Relaxed structures: P4/mmm BaNb4O6(001) on P42/mnm RuO2(100)

5 cells of BaNb4O6(001) on 6 of RuO2(100), with [2-10] along [010]; the film is strained by −0.2% and −4.4% in the plane and +1.8% along its normal. The learned potential PET-MAD placed the film on the substrate, for up to three pairs of terminations. DFT then relaxed up to 6 Å on each side of the interface, with the rest of the substrate held and the rest of the film rigid, and the same atoms of each slab alone.

The interface (10 Ba, 40 Nb, 132 O and 36 Ru atoms), relaxed in r2SCAN+rVV10:
218
Lattice="0 8.9371 0 -9.3307 0 0 0 0 43.2" pbc="T T F"
O -6.221 1.589 6.799
O -3.111 1.589 6.799
O -0.001 1.589 6.799
O -6.221 6.058 6.799
O -3.111 6.058 6.799
O -0.001 6.058 6.799
Ru -7.776 2.157 7.727
Ru -4.666 2.157 7.727
Ru -1.556 2.157 7.727
Ru -7.776 6.625 7.727
Ru -4.666 6.625 7.727
Ru -1.556 6.625 7.727
O -9.329 3.132 8.572
O -6.219 3.132 8.572
O -3.109 3.132 8.572
O -9.329 7.601 8.572
O -6.219 7.601 8.572
O -3.109 7.601 8.572
O -7.775 0.871 9.099
O -4.665 0.871 9.099
O -1.555 0.871 9.099
O -7.775 5.34 9.099
O -4.665 5.34 9.099
O -1.555 5.34 9.099
Ru -6.22 0.006 9.968
Ru -3.11 0.006 9.968
Ru 0 0.006 9.968
Ru -6.22 4.475 9.968
Ru -3.11 4.475 9.968
Ru 0 4.475 9.968
O -7.775 3.604 10.836
O -4.665 3.604 10.836
O -1.554 3.604 10.836
O -7.775 8.073 10.836
O -4.665 8.073 10.836
O -1.554 8.073 10.836
O -6.22 1.369 11.347
O -3.11 1.369 11.347
O 0.001 1.369 11.347
O -6.22 5.838 11.347
O -3.11 5.838 11.347
O 0.001 5.838 11.347
Ru -7.776 2.234 12.211
Ru -4.665 2.234 12.211
Ru -1.555 2.234 12.211
Ru -7.776 6.703 12.211
Ru -4.665 6.703 12.211
Ru -1.555 6.703 12.211
O -6.221 3.104 13.08
O -3.11 3.104 13.08
O 0 3.104 13.08
O -6.221 7.572 13.08
O -3.11 7.572 13.08
O 0 7.572 13.08
O -7.776 0.869 13.576
O -4.665 0.869 13.576
O -1.555 0.869 13.576
O -7.776 5.338 13.576
O -4.665 5.338 13.576
O -1.555 5.338 13.576
Ru -6.224 0.021 14.423
Ru -3.104 0.015 14.428
Ru -0.001 0.014 14.435
Ru -6.218 4.446 14.448
Ru -3.109 4.448 14.46
Ru -0.004 4.447 14.453
O -7.778 3.578 15.347
O -4.665 3.575 15.346
O -1.555 3.569 15.35
O -7.781 8.096 15.271
O -4.662 8.101 15.252
O -1.548 8.085 15.31
O -6.217 5.861 15.743
O -3.097 5.859 15.762
O -0.02 5.857 15.766
O -9.307 1.324 15.882
O -6.227 1.345 15.853
O -3.119 1.315 15.871
Ru -7.79 6.747 16.589
Ru -4.658 6.767 16.585
Ru -7.743 2.246 16.741
Ru -4.696 2.206 16.747
Ru -1.544 2.184 16.741
Ru -1.542 6.717 16.671
O -6.216 7.609 17.389
O -3.124 3.039 17.546
O -3.108 7.592 17.476
O -0.002 3.034 17.619
O -6.225 3.154 17.619
O -9.308 7.542 17.564
O -7.853 5.352 17.889
O -4.652 5.384 17.906
O -1.585 5.297 17.991
O -4.745 0.934 18.221
O -1.516 0.918 18.229
O -7.638 0.945 18.283
Ru -3.188 4.453 18.772
Ru -0.018 4.496 18.836
Ru -6.252 4.726 18.766
Ru -3.088 8.909 18.841
Ru -9.149 0.038 18.999
Ru -6.24 8.608 18.996
O -1.617 3.426 19.651
O -6.783 6.685 19.697
O -4.516 7.838 19.722
O -4.72 3.412 19.788
O -1.833 7.59 19.757
O -7.711 4.237 20.035
Nb -3.179 7.7 21.123
Nb -7.014 5.711 21.245
Nb -8.805 0.451 21.274
Nb -4.96 2.451 21.334
Nb -1.234 4.108 21.343
O -6.796 1.428 21.702
O -4.037 0.613 21.759
O -0.298 2.347 21.815
O -2.242 5.832 21.814
O -7.865 7.618 21.831
O -3.148 3.208 21.88
O -5.933 4.092 21.947
O -8.892 5.094 21.949
O -5.024 6.623 21.885
O -1.266 8.687 21.899
Nb -4.071 0.514 23.802
Nb -6.87 1.423 23.792
O -2.208 1.431 23.839
Nb -0.35 2.332 23.849
O -7.816 3.216 23.817
Nb -2.231 5.899 23.838
Nb -5.019 6.775 23.805
Nb -7.809 7.673 23.818
O -5.945 8.575 23.76
Nb -3.154 3.207 23.904
Nb -5.949 4.094 23.933
O -4.084 4.983 23.892
O -0.361 6.79 23.869
Nb -1.277 8.578 23.878
Nb -8.751 5.005 23.961
Nb -8.741 0.529 25.891
Nb -5.025 2.295 25.901
Nb -1.292 4.102 25.92
Nb -6.868 5.909 25.924
Nb -3.153 7.677 25.898
O -4.093 0.517 25.976
O -6.881 1.41 25.962
O -0.332 2.321 26.008
O -3.144 3.188 26.042
O -2.228 5.888 26.011
O -5.011 6.789 26.012
O -7.805 7.691 26.006
O -1.287 8.582 26.029
O -5.95 4.097 26.067
O -8.755 5.018 26.07
O -8.747 0.527 28.039
Ba -2.213 1.421 28.04
O -5.014 2.315 28.039
Ba -7.812 3.208 28.04
O -1.282 4.102 28.039
Ba -4.08 4.995 28.04
O -6.88 5.89 28.039
Ba -0.347 6.783 28.04
O -3.148 7.677 28.039
Ba -5.946 8.57 28.04
O -4.082 0.527 30.077
O -6.88 1.421 30.084
O -0.349 2.314 30.077
O -3.148 3.208 30.084
O -5.948 4.102 30.077
O -8.746 4.996 30.084
O -2.216 5.889 30.077
O -5.014 6.783 30.084
O -7.814 7.677 30.077
O -1.282 8.57 30.084
Nb -8.746 0.527 30.153
Nb -5.014 2.315 30.153
Nb -1.282 4.102 30.153
Nb -6.88 5.89 30.153
Nb -3.148 7.677 30.153
Nb -4.079 0.523 32.204
Nb -6.876 1.423 32.203
O -2.218 1.42 32.23
Nb -0.347 2.31 32.204
O -7.816 3.207 32.23
Nb -3.144 3.211 32.203
Nb -5.946 4.098 32.204
Nb -8.742 4.998 32.203
O -4.084 4.995 32.23
Nb -2.213 5.885 32.204
Nb -5.01 6.785 32.203
O -0.351 6.782 32.23
Nb -7.812 7.673 32.204
O -5.95 8.569 32.23
Nb -1.278 8.573 32.203
Nb -8.747 0.53 34.278
Nb -5.015 2.317 34.278
Nb -1.282 4.105 34.278
Nb -6.881 5.892 34.278
Nb -3.148 7.679 34.278
O -4.082 0.528 34.356
O -6.882 1.422 34.351
O -0.35 2.316 34.356
O -3.15 3.21 34.351
O -5.949 4.103 34.356
O -8.748 4.997 34.351
O -2.216 5.891 34.356
O -5.016 6.785 34.351
O -7.815 7.678 34.356
O -1.284 8.572 34.351
Ba -2.211 1.424 36.278
Ba -7.809 3.211 36.278
Ba -4.077 4.999 36.278
Ba -0.345 6.786 36.278
Ba -5.943 8.573 36.278
O -8.756 0.529 36.356
O -5.024 2.316 36.356
O -1.292 4.104 36.356
O -6.89 5.891 36.356
O -3.158 7.678 36.356

The strained slab of P4/mmm BaNb4O6(001) alone (10 Ba, 40 Nb and 60 O atoms), relaxed in r2SCAN+rVV10:
110
Lattice="0 8.9371 0 -9.3307 0 0 0 0 28" pbc="T T F"
O -4.132 0.516 6.717
O -6.932 1.411 6.73
O -0.4 2.304 6.717
O -3.199 3.198 6.73
O -5.999 4.091 6.717
O -8.798 4.985 6.73
O -2.266 5.879 6.717
O -5.066 6.773 6.73
O -7.865 7.666 6.717
O -1.333 8.561 6.73
Nb -8.797 0.517 6.815
Nb -5.064 2.304 6.815
Nb -1.332 4.092 6.815
Nb -6.931 5.879 6.814
Nb -3.198 7.667 6.815
Nb -4.131 0.516 8.796
Nb -6.931 1.411 8.794
Nb -0.399 2.303 8.796
Nb -3.199 3.198 8.794
Nb -5.997 4.09 8.796
Nb -8.798 4.985 8.794
Nb -2.265 5.878 8.796
Nb -5.064 6.773 8.794
Nb -7.864 7.666 8.796
Nb -1.333 8.56 8.794
O -2.266 1.411 8.877
O -7.864 3.198 8.878
O -4.132 4.985 8.878
O -0.4 6.773 8.878
O -5.998 8.56 8.878
Nb -8.798 0.517 10.883
O -4.133 0.517 10.944
Nb -5.065 2.304 10.883
O -0.4 2.304 10.944
O -5.999 4.092 10.944
Nb -1.333 4.092 10.883
Nb -6.931 5.879 10.883
O -2.267 5.879 10.944
O -7.865 7.666 10.944
Nb -3.199 7.667 10.883
O -6.932 1.41 10.95
O -3.199 3.198 10.95
O -8.798 4.985 10.95
O -5.066 6.773 10.95
O -1.333 8.56 10.95
O -8.798 0.517 12.986
Ba -2.265 1.41 12.986
O -5.066 2.304 12.986
Ba -7.864 3.198 12.986
O -1.334 4.092 12.986
Ba -4.131 4.985 12.986
O -6.932 5.879 12.986
Ba -0.399 6.772 12.986
O -3.2 7.667 12.986
Ba -5.997 8.56 12.986
O -4.133 0.517 15.023
O -6.932 1.41 15.03
O -0.401 2.304 15.023
O -3.2 3.198 15.03
O -5.999 4.091 15.023
O -8.798 4.985 15.03
O -2.267 5.879 15.023
O -5.066 6.773 15.03
O -7.865 7.666 15.023
O -1.333 8.56 15.03
Nb -8.798 0.517 15.1
Nb -5.066 2.304 15.1
Nb -1.333 4.092 15.1
Nb -6.932 5.879 15.1
Nb -3.199 7.667 15.1
Nb -4.131 0.512 17.15
Nb -6.928 1.413 17.15
O -2.269 1.409 17.176
Nb -0.399 2.3 17.15
O -7.868 3.197 17.176
Nb -3.195 3.2 17.15
Nb -5.997 4.087 17.15
Nb -8.794 4.987 17.15
O -4.135 4.984 17.176
Nb -2.265 5.875 17.15
Nb -5.062 6.775 17.15
O -0.403 6.772 17.176
Nb -7.863 7.662 17.15
O -6.002 8.559 17.176
Nb -1.329 8.562 17.15
Nb -8.799 0.519 19.225
Nb -5.066 2.307 19.225
Nb -1.334 4.094 19.225
Nb -6.932 5.881 19.225
Nb -3.2 7.669 19.225
O -4.134 0.518 19.303
O -6.934 1.412 19.298
O -0.402 2.305 19.303
O -3.201 3.199 19.298
O -6 4.093 19.303
O -8.8 4.987 19.298
O -2.268 5.88 19.303
O -5.068 6.774 19.298
O -7.866 7.668 19.303
O -1.335 8.562 19.298
Ba -2.263 1.413 21.225
Ba -7.861 3.201 21.225
Ba -4.129 4.988 21.225
Ba -0.396 6.776 21.225
Ba -5.995 8.563 21.225
O -8.808 0.518 21.302
O -5.075 2.306 21.302
O -1.343 4.093 21.302
O -6.941 5.881 21.302
O -3.209 7.668 21.302

The interface (10 Ba, 40 Nb, 132 O and 36 Ru atoms), relaxed in r2SCAN+rVV10:
218
Lattice="0 8.9371 0 -9.3307 0 0 0 0 44.8" pbc="T T F"
O -6.221 1.589 7.231
O -3.111 1.589 7.231
O -0.001 1.589 7.231
O -6.221 6.058 7.231
O -3.111 6.058 7.231
O -0.001 6.058 7.231
Ru -7.776 2.157 8.159
Ru -4.666 2.157 8.159
Ru -1.556 2.157 8.159
Ru -7.776 6.625 8.159
Ru -4.666 6.625 8.159
Ru -1.556 6.625 8.159
O -9.329 3.132 9.005
O -6.219 3.132 9.005
O -3.109 3.132 9.005
O -9.329 7.601 9.005
O -6.219 7.601 9.005
O -3.109 7.601 9.005
O -7.775 0.871 9.532
O -4.665 0.871 9.532
O -1.555 0.871 9.532
O -7.775 5.34 9.532
O -4.665 5.34 9.532
O -1.555 5.34 9.532
Ru -6.22 0.006 10.4
Ru -3.11 0.006 10.4
Ru 0 0.006 10.4
Ru -6.22 4.475 10.4
Ru -3.11 4.475 10.4
Ru 0 4.475 10.4
O -7.775 3.604 11.269
O -4.665 3.604 11.269
O -1.554 3.604 11.269
O -7.775 8.073 11.269
O -4.665 8.073 11.269
O -1.554 8.073 11.269
O -6.22 1.369 11.78
O -3.11 1.369 11.78
O 0.001 1.369 11.78
O -6.22 5.838 11.78
O -3.11 5.838 11.78
O 0.001 5.838 11.78
Ru -7.776 2.234 12.643
Ru -4.665 2.234 12.643
Ru -1.555 2.234 12.643
Ru -7.776 6.703 12.643
Ru -4.665 6.703 12.643
Ru -1.555 6.703 12.643
O -6.221 3.104 13.513
O -3.11 3.104 13.513
O 0 3.104 13.513
O -6.221 7.572 13.513
O -3.11 7.572 13.513
O 0 7.572 13.513
O -7.776 0.869 14.008
O -4.665 0.869 14.008
O -1.555 0.869 14.008
O -7.776 5.338 14.008
O -4.665 5.338 14.008
O -1.555 5.338 14.008
Ru -6.225 0.009 14.87
Ru -3.105 0.005 14.869
Ru -6.221 4.462 14.87
Ru -3.111 4.463 14.869
Ru 0 4.463 14.87
Ru -9.329 8.934 14.879
O -4.668 3.602 15.749
O -1.552 3.599 15.746
O -4.665 8.103 15.734
O -7.774 3.608 15.756
O -7.783 8.075 15.754
O -1.547 8.071 15.764
O -9.315 1.372 16.235
O -6.207 1.377 16.243
O -3.105 1.371 16.236
O -0.018 5.827 16.242
O -6.236 5.859 16.202
O -3.127 5.856 16.204
Ru -7.765 2.242 17.129
Ru -4.647 2.236 17.127
Ru -1.539 2.242 17.122
Ru -7.788 6.698 17.112
Ru -4.685 6.74 17.066
Ru -1.586 6.679 17.128
O -6.225 3.069 18.044
O -3.072 3.072 17.986
O -0.008 3.08 18.028
O -6.227 7.535 18.015
O -0.006 7.495 18.037
O -3.12 7.554 17.999
O -4.721 5.323 18.334
O -7.737 0.823 18.445
O -4.627 0.863 18.486
O -1.513 0.851 18.487
O -7.811 5.3 18.467
O -1.666 5.286 18.498
Ru -3.313 4.426 19.291
Ru -0.084 4.421 19.337
Ru -6.227 4.495 19.281
Ru -9.283 8.868 19.294
Ru -6.167 8.905 19.301
Ru -3.051 8.874 19.322
O -1.712 3.885 20.423
O -7.853 3.95 20.445
O -1.457 8.202 20.425
O -7.707 8.35 20.386
O -4.583 8.398 20.529
O -4.788 4.673 20.672
Ba -3.144 6.548 21.76
Ba -1.239 2.631 22.474
Ba -6.706 4.29 22.618
Ba -8.818 7.871 22.575
Ba -5.145 0.658 22.762
O -7.832 1.604 22.987
O -4.034 3.146 22.995
O -0.335 5.289 22.96
O -6.011 6.957 23.002
O -2.358 8.906 23.005
Nb -4.053 3.415 24.841
Nb -7.854 1.621 24.922
Nb -0.38 5.207 24.854
Nb -5.96 6.955 24.914
Nb -2.253 8.767 24.888
O -0.376 0.709 24.97
O -3.176 1.61 25.046
O -5.963 2.514 24.969
O -8.789 3.415 24.96
O -2.21 4.273 24.965
O -5.027 5.153 24.977
O -7.836 6.077 24.978
O -1.299 7.003 24.977
O -4.127 7.892 24.978
O -6.893 8.762 24.975
O -5.035 0.722 27.08
Nb -0.367 0.723 27.104
Nb -3.17 1.62 27.117
Nb -5.98 2.504 27.088
O -1.301 2.51 27.077
Nb -8.764 3.403 27.097
O -6.9 4.296 27.077
Nb -2.228 4.298 27.12
Nb -5.034 5.184 27.113
Nb -7.83 6.083 27.098
O -3.168 6.08 27.064
Nb -1.301 6.973 27.104
O -8.769 7.869 27.078
Nb -4.104 7.868 27.109
Nb -6.904 8.765 27.095
O -0.368 0.72 29.229
Nb -7.833 1.614 29.161
O -3.172 1.612 29.237
O -5.967 2.507 29.229
O -8.771 3.4 29.237
Nb -4.101 3.401 29.161
O -2.234 4.295 29.229
O -5.038 5.187 29.237
Nb -0.369 5.189 29.161
O -7.833 6.082 29.229
Nb -5.967 6.976 29.161
O -1.306 6.974 29.237
O -4.101 7.87 29.229
O -6.904 8.762 29.237
Nb -2.235 8.764 29.161
Ba -5.033 0.72 31.274
O -7.834 1.614 31.274
Ba -1.301 2.507 31.274
O -4.101 3.401 31.274
Ba -6.899 4.295 31.274
O -0.369 5.189 31.274
Ba -3.167 6.082 31.274
O -5.968 6.976 31.274
Ba -8.765 7.869 31.274
O -2.235 8.764 31.274
O -0.368 0.718 33.301
O -3.171 1.613 33.299
O -5.967 2.506 33.301
O -8.769 3.4 33.299
O -2.234 4.293 33.301
O -5.037 5.188 33.299
O -7.833 6.08 33.301
O -1.304 6.975 33.299
O -4.101 7.868 33.301
O -6.903 8.762 33.299
Nb -7.833 1.614 33.354
Nb -4.1 3.402 33.354
Nb -0.368 5.189 33.354
Nb -5.966 6.976 33.354
Nb -2.234 8.764 33.354
O -5.034 0.718 35.334
O -1.301 2.506 35.334
O -6.9 4.293 35.334
O -3.167 6.08 35.334
O -8.766 7.868 35.334
Nb -0.369 0.719 35.475
Nb -3.164 1.607 35.465
Nb -5.967 2.506 35.475
Nb -8.762 3.394 35.465
Nb -2.235 4.293 35.475
Nb -5.03 5.182 35.465
Nb -7.833 6.081 35.475
Nb -1.297 6.969 35.465
Nb -4.101 7.868 35.475
Nb -6.896 8.757 35.465
Nb -7.83 1.619 37.431
Nb -4.098 3.407 37.431
Nb -0.365 5.194 37.431
Nb -5.964 6.981 37.431
Nb -2.232 8.769 37.431
O -0.37 0.722 37.538
O -5.969 2.509 37.538
O -2.237 4.296 37.538
O -7.835 6.084 37.538
O -4.103 7.871 37.538
O -3.17 1.614 37.562
O -8.769 3.401 37.562
O -5.037 5.189 37.562
O -1.304 6.976 37.562
O -6.903 8.764 37.562

The strained slab of P4/mmm BaNb4O6(001) alone (10 Ba, 40 Nb and 60 O atoms), relaxed in r2SCAN+rVV10:
110
Lattice="0 8.9371 0 -9.3307 0 0 0 0 28" pbc="T T F"
O -7.832 1.603 6.699
O -4.099 3.391 6.699
O -0.367 5.178 6.699
O -5.966 6.966 6.699
O -2.233 8.753 6.699
Ba -5.03 0.71 6.802
Ba -1.298 2.498 6.802
Ba -6.896 4.285 6.802
Ba -3.164 6.073 6.802
Ba -8.762 7.86 6.802
O -0.366 0.71 8.71
O -3.165 1.604 8.712
O -5.965 2.497 8.71
O -8.763 3.391 8.712
O -2.232 4.285 8.71
O -5.031 5.179 8.712
O -7.831 6.072 8.71
O -1.299 6.966 8.712
O -4.098 7.86 8.71
O -6.897 8.754 8.712
Nb -7.831 1.604 8.777
Nb -4.098 3.391 8.777
Nb -0.366 5.179 8.777
Nb -5.965 6.966 8.777
Nb -2.232 8.754 8.777
O -5.03 0.711 10.851
Nb -0.368 0.71 10.853
Nb -3.166 1.607 10.852
Nb -5.966 2.497 10.853
O -1.298 2.498 10.851
Nb -8.764 3.394 10.852
O -6.897 4.286 10.851
Nb -2.234 4.285 10.853
Nb -5.032 5.182 10.852
Nb -7.832 6.072 10.853
O -3.164 6.073 10.851
Nb -1.299 6.969 10.852
O -8.763 7.86 10.851
Nb -4.1 7.86 10.853
Nb -6.898 8.757 10.852
Nb -7.83 1.604 12.902
Nb -4.097 3.392 12.902
Nb -0.365 5.179 12.902
Nb -5.964 6.966 12.902
Nb -2.231 8.754 12.902
O -0.365 0.71 12.97
O -3.169 1.602 12.978
O -5.963 2.498 12.97
O -8.767 3.39 12.978
O -2.231 4.285 12.97
O -5.035 5.177 12.978
O -7.829 6.072 12.97
O -1.302 6.965 12.978
O -4.097 7.86 12.97
O -6.901 8.752 12.978
Ba -5.029 0.71 15.015
O -7.83 1.604 15.014
Ba -1.297 2.497 15.015
O -4.098 3.392 15.014
Ba -6.896 4.285 15.015
O -0.366 5.179 15.014
Ba -3.163 6.072 15.015
O -5.964 6.966 15.014
Ba -8.762 7.86 15.015
O -2.232 8.754 15.014
O -0.365 0.708 17.042
O -3.167 1.603 17.04
O -5.963 2.496 17.042
O -8.765 3.39 17.04
O -2.231 4.283 17.042
O -5.033 5.178 17.04
O -7.829 6.071 17.042
O -1.301 6.965 17.04
O -4.097 7.858 17.042
O -6.899 8.753 17.04
Nb -7.829 1.604 17.095
Nb -4.097 3.392 17.095
Nb -0.364 5.179 17.095
Nb -5.963 6.967 17.095
Nb -2.231 8.754 17.095
O -5.03 0.708 19.075
O -1.298 2.496 19.075
O -6.896 4.283 19.075
O -3.164 6.071 19.075
O -8.762 7.858 19.075
Nb -0.365 0.709 19.216
Nb -3.16 1.597 19.206
Nb -5.964 2.496 19.216
Nb -8.758 3.384 19.206
Nb -2.232 4.284 19.216
Nb -5.026 5.172 19.206
Nb -7.83 6.071 19.216
Nb -1.294 6.959 19.206
Nb -4.098 7.859 19.216
Nb -6.892 8.747 19.206
Nb -7.826 1.609 21.172
Nb -4.094 3.397 21.172
Nb -0.362 5.184 21.172
Nb -5.96 6.972 21.172
Nb -2.228 8.759 21.172
O -0.367 0.712 21.279
O -3.167 1.604 21.303
O -5.965 2.499 21.279
O -8.765 3.391 21.303
O -2.233 4.287 21.279
O -5.033 5.179 21.303
O -7.832 6.074 21.279
O -1.301 6.966 21.303
O -4.099 7.862 21.279
O -6.899 8.754 21.303
